Relaxed structures from a DFT study of the 180° domain wall on (11-20) in wurtzite Al0.917Sc0.042B0.042N

They can include metastable forms and reference structures, such as a clean host or a free molecule. Learned potentials proposed many of the starting structures, and made any amorphous part.

The alloy with the wall at one place (Al110B5N120Sc5), relaxed in r2SCAN+rVV10:
240
Lattice="9.8942 0 0 0 10.7447 0 -0.0342 2.6673 23.3322" pbc="T T T"
N 7.686 8.241 0.637
N 0.34 10.005 0.662
N 2.796 3.013 0.807
Al 4.712 3.024 0.815
N 7.729 3.009 0.809
Al 9.642 3.038 0.825
N 0.281 4.817 0.848
Al 2.196 4.77 0.83
N 5.311 4.782 0.831
Al 7.224 4.805 0.827
N 2.772 8.305 0.819
Al 4.692 8.332 0.787
Al 9.578 8.302 0.801
Al 7.131 10.042 0.769
Al 2.238 10.071 0.777
N 5.21 10.105 0.797
Al 2.228 2.1 2.336
N 5.235 2.061 2.343
Al 7.127 2.057 2.315
N 0.362 2.185 2.342
N 5.315 7.446 2.307
Al 7.209 7.434 2.294
Al 4.659 11.009 2.341
N 7.643 10.985 2.305
Sc 9.703 10.957 2.349
N 2.788 5.672 2.357
Al 4.692 5.668 2.358
N 7.752 5.655 2.388
Al 9.624 5.701 2.414
Al 2.157 7.456 2.369
N 2.713 11.004 2.358
N 0.241 7.541 2.5
Al 4.695 8.316 3.846
N 7.937 8.334 3.845
N 7.728 2.941 3.874
N 2.794 2.963 3.906
Al 4.675 2.96 3.906
Al 9.624 2.978 3.899
N 5.254 4.736 3.914
Al 7.144 4.733 3.905
N 0.326 4.755 3.918
Al 2.214 4.753 3.906
N 2.827 8.305 3.889
B 9.587 8.32 3.92
Al 2.189 10.047 3.933
N 5.266 10.113 3.904
Al 7.174 10.092 3.888
N 0.287 9.821 4.026
N 5.366 7.362 5.282
N 0.201 7.491 5.278
N 0.304 2.014 5.42
Al 2.203 2.053 5.442
Al 7.148 2.059 5.43
Al 9.621 5.649 5.436
N 2.785 5.667 5.448
Al 2.128 7.441 5.393
Al 7.242 7.413 5.368
N 2.774 11.004 5.447
N 7.731 11.009 5.431
N 5.254 2.103 5.474
Al 4.683 5.636 5.47
N 7.735 5.604 5.46
Al 9.615 10.943 5.46
Al 4.676 11.046 5.452
N 2.786 2.946 6.996
N 7.718 2.962 6.97
Al 9.625 2.954 6.976
N 0.361 4.753 6.986
Al 2.271 4.755 7.01
Al 7.109 4.755 7.022
N 2.673 8.312 6.963
Sc 4.745 8.263 6.992
N 7.663 8.313 6.987
Al 9.605 8.319 6.953
N 0.277 10.108 7.03
Al 2.171 10.114 7.003
Al 7.16 10.143 6.999
N 5.289 10.239 7.017
Al 4.673 2.992 7.059
N 5.188 4.845 7.17
Al 2.187 2.05 8.537
N 0.302 2.053 8.531
Al 7.15 2.066 8.525
N 7.773 5.626 8.523
Al 9.634 5.622 8.532
N 0.324 7.402 8.504
Al 2.229 7.396 8.537
Al 7.124 7.351 8.539
N 5.253 2.071 8.611
N 2.981 5.635 8.551
B 4.642 5.621 8.594
N 2.775 11.004 8.552
Al 4.668 11.031 8.582
N 7.724 11.014 8.564
Al 9.611 11.009 8.569
N 5.221 7.136 8.671
N 5.176 4.808 9.936
N 7.761 3.03 9.992
Al 7.102 4.77 10.029
N 7.717 8.274 10.045
N 2.741 2.952 10.08
Al 4.612 3 10.113
Al 9.646 2.973 10.079
N 0.348 4.76 10.082
Al 2.241 4.758 10.074
Al 4.665 8.237 10.129
N 2.778 8.304 10.095
Al 9.618 8.297 10.066
N 0.308 10.09 10.098
Al 2.196 10.093 10.094
N 5.239 10.082 10.127
Al 7.144 10.063 10.089
Al 2.225 2.054 11.649
N 2.79 5.644 11.633
Al 4.655 5.584 11.608
N 0.301 7.404 11.631
Al 7.144 7.392 11.61
N 7.767 10.895 11.635
N 0.311 2.052 11.654
Sc 7.11 2.066 11.679
N 7.692 5.585 11.65
Al 9.614 5.609 11.653
Al 2.188 7.412 11.651
N 5.263 7.367 11.685
N 2.75 10.991 11.653
Al 4.619 11.027 11.7
Al 9.643 10.983 11.664
N 5.027 2.165 11.807
N 2.898 2.976 13.149
B 4.527 2.967 13.135
N 5.115 4.495 13.129
N 7.735 8.358 13.059
Al 9.671 2.974 13.206
Al 7.062 4.631 13.171
N 0.368 4.725 13.175
Al 2.278 4.726 13.168
N 2.79 8.312 13.18
Al 4.697 8.33 13.171
Al 9.63 8.331 13.161
N 0.317 10.09 13.205
Al 2.218 10.075 13.194
N 5.234 10.107 13.211
Al 7.152 10.085 13.179
N 7.81 2.989 13.296
N 4.805 2.138 14.614
Al 2.912 2.048 14.775
N 9.784 2.021 14.825
N 7.122 5.449 14.812
Al 5.232 5.529 14.794
Al 0.438 5.649 14.808
N 2.371 5.641 14.819
Al 2.895 7.419 14.824
N 4.865 7.411 14.806
Sc 7.636 7.384 14.827
N 9.77 7.411 14.796
Al 0.419 11.004 14.842
N 2.352 11.013 14.818
N 7.254 11.011 14.825
Al 5.344 11.089 14.826
Al 7.869 2.017 14.859
N 2.315 2.925 16.336
Al 5.369 2.892 16.269
Al 7.822 4.677 16.34
N 9.719 4.722 16.326
Al 0.403 8.341 16.328
N 2.311 8.363 16.332
Al 0.424 2.929 16.35
N 7.246 2.903 16.374
Al 2.876 4.709 16.361
N 4.745 4.654 16.364
Al 5.324 8.387 16.385
N 9.663 10.117 16.366
Al 2.928 10.155 16.379
Al 7.751 10.158 16.424
N 7.18 8.407 16.528
N 4.831 10.256 16.503
N 4.697 7.332 17.778
N 4.844 12.638 17.837
Al 0.387 5.621 17.892
N 2.27 5.616 17.894
Al 5.357 5.593 17.865
N 7.258 5.622 17.892
Al 2.836 7.405 17.87
N 9.753 7.427 17.895
Al 0.384 11.014 17.896
N 2.248 11.023 17.883
B 5.381 11.095 17.936
Al 2.924 12.76 17.875
Al 7.771 12.784 17.94
N 9.674 12.789 17.893
Al 7.851 7.426 17.953
N 7.04 11.038 17.98
N 4.801 10.407 19.279
Al 0.402 2.939 19.421
N 2.314 2.934 19.415
Al 5.35 2.902 19.417
Al 2.882 4.732 19.437
N 4.78 4.717 19.436
N 9.707 4.729 19.447
Al 0.419 8.341 19.449
N 2.37 8.358 19.45
Sc 5.26 8.382 19.419
N 9.688 10.123 19.434
Al 2.886 10.199 19.416
N 7.233 2.932 19.496
Al 7.814 4.735 19.47
N 7.314 8.319 19.494
Al 7.791 10.118 19.506
Al 0.402 5.632 20.994
N 2.286 5.635 20.983
Al 5.353 5.626 21.017
N 7.242 5.677 21.02
Al 2.858 7.424 21.043
N 9.73 7.417 20.993
Al 0.343 11.01 21.003
N 2.239 11.019 20.996
Al 5.4 11.05 20.999
Al 2.879 12.793 20.987
N 4.767 12.808 20.994
N 9.705 12.804 20.968
N 4.731 7.381 21.136
Al 7.846 7.478 21.052
Al 7.83 12.764 21.052
N 7.307 10.916 21.191
Al 0.408 2.972 22.472
N 2.318 2.972 22.507
Al 5.315 2.979 22.517
N 7.229 2.964 22.533
Al 2.869 4.736 22.517
N 4.775 4.732 22.539
Al 7.806 4.723 22.53
N 9.723 4.738 22.536
Al 0.322 8.355 22.525
N 2.226 8.355 22.527
Al 2.838 10.088 22.498
N 4.718 10.113 22.457
B 7.885 10.083 22.518
N 9.52 10.071 22.48
Al 5.383 8.402 22.551
N 7.322 8.549 22.556
